Relaxed structures from a DFT study of NH3 adsorbed on Si/Ti-terminated C54-TiSi2(131) (axes a < b < c)

They can include metastable forms and reference structures, such as a clean host or a free molecule. Learned potentials proposed many of the starting structures, and made any amorphous part.

A slab (H3NSi48Ti24), relaxed in rev-vdW-DF2 with the first 36 atoms held:
76
Lattice="11.2998 0 0 -0.3276 9.7828 0 0 0 22.5" pbc="T T F"
Ti 2.534 0.134 6.02
Si -0.004 1.211 6
Si 8.731 2.317 6.04
Ti 6.192 3.394 6.02
Si 3.653 4.472 6
Si 1.088 5.578 6.04
Ti 9.849 6.655 6.02
Si 7.311 7.733 6
Si 4.746 8.839 6.04
Si 6.667 0.95 6.576
Si 4.103 2.057 6.615
Ti 1.564 3.134 6.596
Si 10.325 4.211 6.576
Si 7.76 5.317 6.615
Ti 5.221 6.395 6.596
Si 2.682 7.472 6.576
Si 0.117 8.578 6.615
Ti 8.879 9.656 6.596
Si 4.083 0.167 8.302
Si 1.518 1.274 8.342
Ti 10.279 2.351 8.322
Si 7.74 3.428 8.302
Si 5.175 4.535 8.342
Ti 2.636 5.612 8.322
Si 0.098 6.689 8.302
Si 8.832 7.796 8.342
Ti 6.294 8.873 8.322
Si 8.189 1.013 8.918
Ti 5.651 2.09 8.898
Si 3.112 3.168 8.878
Si 0.547 4.274 8.918
Ti 9.308 5.351 8.898
Si 6.769 6.428 8.878
Si 4.204 7.535 8.918
Ti 1.666 8.612 8.898
Si 10.427 9.69 8.878
Si 0.515 2.392 10.626
Si 4.172 5.654 10.623
Si 7.83 8.912 10.622
Si 5.603 0.263 10.684
Ti 3.045 1.332 10.686
Si 9.261 3.518 10.681
Ti 6.706 4.592 10.675
Si 1.62 6.782 10.681
Ti 10.359 7.851 10.686
Ti 9.736 1.038 11.197
Si 7.23 2.151 11.195
Ti 2.087 4.304 11.2
Si 10.888 5.407 11.177
Ti 5.746 7.569 11.213
Si 3.246 8.672 11.179
Si 0.952 0.001 11.277
Si 4.614 3.265 11.292
Si 8.263 6.522 11.284
Ti 7.136 0.276 12.889
Si 4.686 1.292 12.916
Ti 10.788 3.543 12.89
Si 8.342 4.534 12.897
Si 5.628 5.727 12.947
Ti 3.149 6.814 12.894
Si 0.698 7.807 12.911
Si 1.974 2.473 12.971
Si 9.282 8.994 12.968
Ti 2.556 0.005 13.437
Ti 9.87 6.522 13.435
Si -0.035 1.047 13.484
Si 8.777 2.072 13.507
Ti 6.21 3.274 13.522
Si 3.584 4.324 13.475
Si 1.101 5.373 13.517
Si 7.283 7.565 13.503
Si 4.759 8.641 13.524
N 6.295 3.556 15.73
H 6.343 4.558 15.942
H 7.119 3.1 16.135
H 5.459 3.178 16.186

A slab (H3NSi48Ti24), relaxed in rev-vdW-DF2 with the first 36 atoms held:
76
Lattice="11.2998 0 0 -0.3276 9.7828 0 0 0 22.5" pbc="T T F"
Ti 2.534 0.134 6.02
Si -0.004 1.211 6
Si 8.731 2.317 6.04
Ti 6.192 3.394 6.02
Si 3.653 4.472 6
Si 1.088 5.578 6.04
Ti 9.849 6.655 6.02
Si 7.311 7.733 6
Si 4.746 8.839 6.04
Si 6.667 0.95 6.576
Si 4.103 2.057 6.615
Ti 1.564 3.134 6.596
Si 10.325 4.211 6.576
Si 7.76 5.317 6.615
Ti 5.221 6.395 6.596
Si 2.682 7.472 6.576
Si 0.117 8.578 6.615
Ti 8.879 9.656 6.596
Si 4.083 0.167 8.302
Si 1.518 1.274 8.342
Ti 10.279 2.351 8.322
Si 7.74 3.428 8.302
Si 5.175 4.535 8.342
Ti 2.636 5.612 8.322
Si 0.098 6.689 8.302
Si 8.832 7.796 8.342
Ti 6.294 8.873 8.322
Si 8.189 1.013 8.918
Ti 5.651 2.09 8.898
Si 3.112 3.168 8.878
Si 0.547 4.274 8.918
Ti 9.308 5.351 8.898
Si 6.769 6.428 8.878
Si 4.204 7.535 8.918
Ti 1.666 8.612 8.898
Si 10.427 9.69 8.878
Si 0.515 2.391 10.626
Si 4.172 5.654 10.623
Si 7.83 8.912 10.622
Si 5.603 0.263 10.684
Ti 3.045 1.332 10.686
Si 9.261 3.518 10.681
Ti 6.706 4.592 10.675
Si 1.619 6.782 10.681
Ti 10.358 7.851 10.685
Ti 9.736 1.037 11.197
Si 7.23 2.151 11.195
Ti 2.087 4.304 11.2
Si 10.888 5.407 11.177
Ti 5.746 7.569 11.213
Si 3.246 8.672 11.178
Si 0.951 0.001 11.277
Si 4.614 3.265 11.292
Si 8.263 6.522 11.284
Ti 7.136 0.276 12.889
Si 4.686 1.292 12.917
Ti 10.788 3.543 12.889
Si 8.343 4.533 12.897
Si 5.627 5.726 12.947
Ti 3.148 6.814 12.894
Si 0.698 7.807 12.911
Si 1.973 2.473 12.971
Si 9.282 8.994 12.967
Ti 2.556 0.005 13.437
Ti 9.869 6.521 13.434
Si -0.035 1.047 13.485
Si 8.777 2.071 13.507
Ti 6.21 3.274 13.522
Si 3.582 4.325 13.475
Si 1.101 5.373 13.517
Si 7.283 7.565 13.502
Si 4.759 8.642 13.524
N 6.277 3.545 15.732
H 6.338 4.544 15.952
H 7.087 3.072 16.145
H 5.428 3.178 16.173

A slab (H3NSi48Ti24), relaxed in rev-vdW-DF2 with the first 36 atoms held:
76
Lattice="11.2998 0 0 -0.3276 9.7828 0 0 0 22.5" pbc="T T F"
Ti 2.534 0.134 6.02
Si -0.004 1.211 6
Si 8.731 2.317 6.04
Ti 6.192 3.394 6.02
Si 3.653 4.472 6
Si 1.088 5.578 6.04
Ti 9.849 6.655 6.02
Si 7.311 7.733 6
Si 4.746 8.839 6.04
Si 6.667 0.95 6.576
Si 4.103 2.057 6.615
Ti 1.564 3.134 6.596
Si 10.325 4.211 6.576
Si 7.76 5.317 6.615
Ti 5.221 6.395 6.596
Si 2.682 7.472 6.576
Si 0.117 8.578 6.615
Ti 8.879 9.656 6.596
Si 4.083 0.167 8.302
Si 1.518 1.274 8.342
Ti 10.279 2.351 8.322
Si 7.74 3.428 8.302
Si 5.175 4.535 8.342
Ti 2.636 5.612 8.322
Si 0.098 6.689 8.302
Si 8.832 7.796 8.342
Ti 6.294 8.873 8.322
Si 8.189 1.013 8.918
Ti 5.651 2.09 8.898
Si 3.112 3.168 8.878
Si 0.547 4.274 8.918
Ti 9.308 5.351 8.898
Si 6.769 6.428 8.878
Si 4.204 7.535 8.918
Ti 1.666 8.612 8.898
Si 10.427 9.69 8.878
Si 0.515 2.392 10.626
Si 4.172 5.654 10.624
Si 7.83 8.912 10.622
Si 5.603 0.263 10.684
Ti 3.045 1.332 10.686
Si 9.261 3.518 10.681
Ti 6.706 4.592 10.675
Si 1.62 6.782 10.681
Ti 10.359 7.851 10.686
Ti 9.736 1.038 11.197
Si 7.23 2.15 11.195
Ti 2.087 4.304 11.2
Si 10.888 5.407 11.177
Ti 5.746 7.569 11.213
Si 3.246 8.671 11.178
Si 0.952 0.001 11.277
Si 4.614 3.265 11.292
Si 8.263 6.522 11.284
Ti 7.136 0.276 12.889
Si 4.686 1.292 12.916
Ti 10.788 3.543 12.89
Si 8.342 4.534 12.897
Si 5.628 5.727 12.947
Ti 3.149 6.813 12.895
Si 0.698 7.807 12.911
Si 1.973 2.473 12.971
Si 9.282 8.994 12.967
Ti 2.556 0.005 13.437
Ti 9.869 6.522 13.435
Si -0.035 1.047 13.485
Si 8.777 2.072 13.507
Ti 6.209 3.274 13.522
Si 3.584 4.324 13.475
Si 1.101 5.373 13.517
Si 7.283 7.565 13.503
Si 4.759 8.641 13.524
N 6.289 3.549 15.731
H 6.277 4.55 15.952
H 7.139 3.139 16.13
H 5.478 3.119 16.186
